Relaxed crystal structures

AgRh2S4 (Fd-3m), relaxed in r2SCAN:
{"group": "Fd-3m", "origin": 2, "cell": {"a": 10.089}, "sites": [["Ag", "8a", 0.125, 0.125, 0.125], ["Rh", "16d", 0.5, 0.5, 0.5], ["S", "32e", 0.2658, 0.2658, 0.2658]]}

NiCo2S4 (Fd-3m), relaxed in r2SCAN:
{"group": "Fd-3m", "origin": 2, "cell": {"a": 9.299}, "sites": [["Ni", "8a", 0.125, 0.125, 0.125], ["Co", "16d", 0.5, 0.5, 0.5], ["S", "32e", 0.259, 0.259, 0.259]]}

Dy2CdTe4 (Fd-3m), relaxed in r2SCAN:
{"group": "Fd-3m", "origin": 2, "cell": {"a": 12.575}, "sites": [["Dy", "16c", 0, 0, 0], ["Cd", "8b", 0.375, 0.375, 0.375], ["Te", "32e", 0.2445, 0.2445, 0.2445]]}

CdSc2Se4 (Fd-3m), relaxed in r2SCAN:
{"group": "Fd-3m", "origin": 2, "cell": {"a": 11.276}, "sites": [["Cd", "8a", 0.125, 0.125, 0.125], ["Sc", "16d", 0.5, 0.5, 0.5], ["Se", "32e", 0.2598, 0.2598, 0.2598]]}

Ho2MgTe4 (Fd-3m), relaxed in r2SCAN:
{"group": "Fd-3m", "origin": 2, "cell": {"a": 12.488}, "sites": [["Ho", "16c", 0, 0, 0], ["Mg", "8b", 0.375, 0.375, 0.375], ["Te", "32e", 0.2453, 0.2453, 0.2453]]}

CdIn2Se4 (Fd-3m), relaxed in r2SCAN:
{"group": "Fd-3m", "origin": 2, "cell": {"a": 11.44}, "sites": [["Cd", "8a", 0.125, 0.125, 0.125], ["In", "16d", 0.5, 0.5, 0.5], ["Se", "32e", 0.2592, 0.2592, 0.2592]]}

CoRh2S4 (Fd-3m), relaxed in r2SCAN:
{"group": "Fd-3m", "origin": 2, "cell": {"a": 9.822}, "sites": [["Co", "8a", 0.125, 0.125, 0.125], ["Rh", "16d", 0.5, 0.5, 0.5], ["S", "32e", 0.2589, 0.2589, 0.2589]]}

MgRh2S4 (Fd-3m), relaxed in r2SCAN:
{"group": "Fd-3m", "origin": 2, "cell": {"a": 10.114}, "sites": [["Mg", "8a", 0.125, 0.125, 0.125], ["Rh", "16d", 0.5, 0.5, 0.5], ["S", "32e", 0.2654, 0.2654, 0.2654]]}

CoRh2S4 (Fd-3m), relaxed in r2SCANh:
{"group": "Fd-3m", "origin": 2, "cell": {"a": 9.868}, "sites": [["Co", "8a", 0.125, 0.125, 0.125], ["Rh", "16d", 0.5, 0.5, 0.5], ["S", "32e", 0.2608, 0.2608, 0.2608]]}
